Relaxed point defects in AlCdSbS (Pca21)

Each is one defect in a periodic cell, named by the atoms that it adds and removes. Nearby atoms may have rearranged, and its site needn't be the most stable one. Unless it was free, the lattice is the bulk crystal's, which may come from another functional.

Al in place of one S atom (Al13Cd12S11Sb12, charge +3), relaxed in r2SCAN:
48
Lattice="-7.3772 0 7.0284 0 -8.3514 7.0284 7.3772 8.3514 7.0284" pbc="T T T"
Sb 0.725 1.04 2.488
Al -0.447 -1.197 3.378
Sb -0.767 -1.03 6.039
Sb -4.457 0.996 6.026
Sb 2.972 1.019 6.026
S -0.571 3.127 6.328
S -0.579 -5.201 6.37
S 3.162 5.147 6.449
Al 0.47 1.166 6.837
Al 0.437 -7.191 6.885
Al -3.275 -1.219 6.861
Cd 0.703 -3.122 7.118
Cd 4.399 2.978 7.337
Al 1.555 -1.642 9.313
Sb -3.1 -1.049 9.5
Sb 4.311 -1.011 9.475
Sb 0.782 1.112 9.493
Sb 4.402 7.304 9.617
S -3.251 -5.26 9.839
S -3.052 3.086 9.839
S 0.511 5.137 9.835
S -6.849 -3.179 9.854
S 4.24 3.137 9.905
Al -4.256 -7.231 10.424
Al -4.185 1.192 10.437
Al -0.738 -0.885 10.527
Al 3.246 1.216 10.533
Cd -4.416 -3.125 10.738
Cd 6.694 3.057 10.799
Cd 2.983 5.266 10.781
Cd -0.967 -5.678 10.869
Cd -0.683 3.077 10.888
Cd 3.404 -3.203 10.998
Sb -0.713 -1.071 13.112
Sb 2.945 0.964 13.125
Sb -0.765 7.287 13.086
S -4.208 -3.229 13.321
S -0.559 3.116 13.418
S 3.108 5.158 13.369
Al -3.256 -1.234 13.805
Al 4.158 -1.207 14.024
Al 0.462 1.151 13.963
Cd -3.003 -5.372 14.257
Cd 0.689 -3.133 14.273
Cd 4.344 3.04 14.271
Cd 0.684 5.274 14.292
Sb 0.617 0.962 16.589
Al -0.461 -1.264 17.512

Al in place of one S atom (Al13Cd12S11Sb12, charge -3), relaxed in r2SCAN:
48
Lattice="-7.3772 0 7.0284 0 -8.3514 7.0284 7.3772 8.3514 7.0284" pbc="T T T"
Sb 0.594 1.096 2.63
Al -0.439 -1.154 3.513
Sb -4.419 1.038 6.116
Sb 2.948 1.014 6.111
Sb -0.611 -1.198 6.15
S -0.546 -5.252 6.323
S -0.671 2.951 6.452
S 3.423 5.168 6.489
Al -3.144 -1.161 6.936
Al 0.473 -7.177 7.017
Al 0.452 1.085 7.014
Cd 4.428 2.999 7.354
Cd 0.928 -3.266 7.469
Sb 4.393 -1.043 9.612
Sb -3.038 -0.842 9.556
Sb 0.749 1.188 9.635
Sb 4.424 7.349 9.693
S -3.364 -5.243 9.815
S -6.836 -3.137 9.9
S 0.517 5.275 9.874
Al 0.421 -3.162 9.955
S 4.236 3.134 9.97
S -3.088 3.151 9.978
Al -4.25 -7.191 10.511
Al -0.549 -0.955 10.484
Al 3.221 1.147 10.497
Al -4.279 1.274 10.492
Cd -4.304 -2.98 10.709
Cd 2.904 5.307 10.748
Cd -0.927 -5.155 10.807
Cd 2.918 -3.077 10.814
Cd 6.711 3.052 10.792
Cd -0.618 3.214 10.856
Cd 0.746 -3.292 12.68
Sb 3.005 0.959 13.139
Sb -0.693 7.353 13.135
Sb -0.732 -0.973 13.152
S -4.085 -3.142 13.28
S 3.171 5.224 13.403
S -0.476 3.126 13.481
Al -3.183 -1.175 14.006
Al 0.522 1.135 14.013
Al 4.245 -1.202 14.095
Cd 4.399 3.052 14.269
Cd 0.72 5.316 14.334
Cd -3.043 -5.282 14.431
Sb 0.685 0.988 16.639
Al -0.506 -1.189 17.518

Al in place of one S atom (Al13Cd12S11Sb12, charge +2, atomic moments summing to 0.4 μB), relaxed in r2SCAN:
48
Lattice="-7.3772 0 7.0284 0 -8.3514 7.0284 7.3772 8.3514 7.0284" pbc="T T T"
Sb 0.737 1.054 2.482
Al -0.467 -1.171 3.343
Sb -0.785 -1.024 5.973
Sb -4.451 0.995 6.045
Sb 2.946 1.002 6.034
S -0.578 3.131 6.349
S -0.551 -5.167 6.365
S 3.139 5.146 6.479
Al 0.443 1.147 6.844
Al 0.438 -7.166 6.881
Al -3.252 -1.214 6.877
Cd 0.782 -3.042 7.053
Cd 4.385 2.966 7.325
Al 1.546 -1.684 9.259
Sb -2.984 -1.017 9.505
Sb 4.331 -1.036 9.506
Sb 0.769 1.051 9.487
Sb 4.383 7.312 9.589
S -3.237 -5.269 9.823
S -6.845 -3.158 9.836
S -3.097 3.124 9.882
S 4.25 3.134 9.902
S 0.512 5.117 9.881
Al -4.252 -7.225 10.441
Al -4.165 1.176 10.442
Al 3.229 1.208 10.488
Al -0.6 -1.101 10.607
Cd -4.379 -3.076 10.655
Cd 6.709 3.072 10.801
Cd 2.991 5.266 10.782
Cd -0.951 -5.665 10.887
Cd -0.697 3.012 10.871
Cd 3.2 -3.169 11.009
Sb 2.934 0.98 13.093
Sb -0.772 7.308 13.094
S -4.138 -3.242 13.226
Sb -0.759 -1.038 13.191
S -0.566 3.118 13.419
S 3.115 5.166 13.379
Al -3.296 -1.242 13.865
Al 4.135 -1.196 14.004
Al 0.464 1.164 13.987
Cd 4.37 3.031 14.247
Cd -3.014 -5.359 14.296
Cd 0.662 -3.102 14.311
Cd 0.676 5.283 14.278
Sb 0.622 0.958 16.612
Al -0.484 -1.279 17.522

Al in place of one Cd atom (Al13Cd11S12Sb12, charge +1), loosely relaxed in r2SCAN:
48
Lattice="-7.3772 0 7.0284 0 -8.3514 7.0284 7.3772 8.3514 7.0284" pbc="T T T"
Sb 0.746 1.012 2.547
Al -0.471 -1.188 3.417
Sb -4.36 1.008 6.027
Sb 2.976 1.053 6.049
Sb -0.66 -1.134 6.101
S -0.561 3.128 6.316
S 3.137 5.212 6.317
S -0.41 -5.059 6.432
Al -3.201 -1.213 6.936
Al 0.487 1.167 6.916
Al 0.675 -3.138 7.23
Cd 4.388 3.081 7.275
Sb 4.417 -1.008 9.544
Sb 0.736 1.051 9.548
S 0.555 -3.135 9.576
Sb -2.99 -1.032 9.572
Sb 4.418 7.332 9.556
S -6.843 -3.145 9.831
S -3.143 -5.185 9.882
S -3.131 3.147 9.858
S 4.256 3.153 9.887
S 0.544 5.212 9.859
Al -0.469 -1.164 10.348
Al -4.153 -7.169 10.417
Al -4.145 1.191 10.448
Al 3.228 1.19 10.438
Cd -0.682 -5.303 10.736
Cd 3.036 -3.055 10.735
Cd -4.425 -3.06 10.77
Cd -0.674 3.07 10.782
Cd 6.721 3.076 10.765
Cd 3.003 5.297 10.756
Sb -0.759 -1.095 13.009
Sb 2.974 1.028 13.075
S -0.548 3.144 13.377
S 3.144 5.195 13.366
S -4.496 -3.144 13.467
Al -3.274 -1.176 13.949
Al 4.17 -1.178 13.943
Al 0.452 1.146 13.918
Al -6.833 -7.157 13.974
Cd 0.677 5.315 14.245
Cd -3.006 -5.31 14.296
Cd 0.686 -3.073 14.29
Cd 4.367 3.077 14.3
Sb 0.732 1.034 16.568
Al -0.462 -1.159 17.45
Sb -0.719 -0.963 20.085

Sb in place of one S atom (Al24Cd24S23Sb25, charge -1), relaxed in r2SCAN:
96
Lattice="7.3772 8.3514 -7.0284 -7.3772 -8.3514 -7.0284 -14.7544 8.3514 0" pbc="T T T"
Sb -2.952 -1 -11.513
Sb -6.683 1.009 -11.528
Sb 0.693 0.975 -11.521
Sb -10.361 7.328 -11.518
S -3.225 3.111 -11.216
S -10.523 3.151 -11.216
S -14.208 5.153 -11.207
S -6.833 5.211 -11.207
Al -7.885 -1.183 -10.672
Al -11.559 9.546 -10.66
Al -11.542 1.186 -10.644
Al -4.207 1.157 -10.626
Al -15.206 7.133 -10.646
Al -7.863 7.175 -10.649
Cd -4.382 -3.046 -10.369
Cd -15.446 3.034 -10.289
Cd -8.066 3.055 -10.31
Cd -11.762 5.296 -10.302
Cd -4.357 5.305 -10.321
Cd -0.798 2.955 -10.23
Sb -8.11 -1.024 -8.053
Sb -15.498 -1.013 -8.011
Sb -19.181 1.029 -7.988
Sb -11.805 1.022 -8.012
Sb -4.438 1.002 -7.991
Sb -15.485 7.323 -8.014
Sb -8.119 7.337 -8.013
Sb -0.774 7.385 -7.981
Sb -11.802 9.383 -8.019
Sb -4.442 9.385 -8.023
S -7.97 -5.245 -7.787
S -4.193 -3.155 -7.791
S -11.624 -3.146 -7.678
S -15.317 3.155 -7.694
S -7.944 3.16 -7.708
S -11.63 5.206 -7.692
S -4.256 5.202 -7.705
S -7.938 11.509 -7.691
S -0.568 11.533 -7.687
S -4.256 13.557 -7.695
S -0.595 3.104 -7.616
S 3.169 5.201 -7.61
Al -6.94 -7.174 -7.126
Al -17.996 -1.175 -7.123
Al -10.589 -1.175 -7.135
Al -3.224 -1.199 -7.123
Al -14.302 1.187 -7.135
Al -6.943 1.174 -7.139
Al 0.462 1.156 -7.11
Al -10.619 7.183 -7.135
Al -3.26 7.182 -7.129
Al 4.157 7.184 -7.106
Al -6.929 9.539 -7.134
Al 0.444 9.556 -7.121
Cd -6.665 -3.101 -6.893
Cd 0.661 5.305 -6.853
Cd -10.382 -5.311 -6.79
Cd -14.074 -3.032 -6.783
Cd -3.045 3.039 -6.769
Cd -17.773 3.071 -6.781
Cd -10.392 3.052 -6.795
Cd -14.086 5.305 -6.78
Cd -6.703 5.304 -6.796
Cd -10.382 11.391 -6.774
Cd -3.02 11.404 -6.795
Cd -6.71 13.659 -6.781
Sb -10.391 -0.963 -4.501
Sb -2.936 -1.022 -4.49
Sb -14.058 1.026 -4.505
Sb 0.765 1.006 -4.493
Sb -6.664 1.117 -4.504
Sb -10.34 7.339 -4.497
Sb -3.008 7.325 -4.502
Sb -6.656 9.376 -4.503
Sb -6.815 -3.266 -4.188
S -17.836 3.117 -4.182
S -3.157 3.15 -4.17
S -10.536 3.17 -4.186
S -14.203 5.206 -4.174
S -6.828 5.236 -4.189
S 0.528 5.209 -4.226
S -10.504 11.494 -4.174
Al -7.911 -1.027 -3.588
Al -11.578 1.21 -3.634
Al -4.162 1.167 -3.622
Al -15.211 7.188 -3.617
Al -7.848 7.191 -3.617
Al -11.52 9.535 -3.592
Cd -0.688 3.035 -3.335
Cd -15.429 3.053 -3.263
Cd -8.078 3.112 -3.267
Cd -11.759 5.315 -3.274
Cd -4.385 5.292 -3.256
Cd -4.302 -3.08 -3.201
Sb -4.438 1.015 -0.983
Sb -15.489 7.325 -0.985
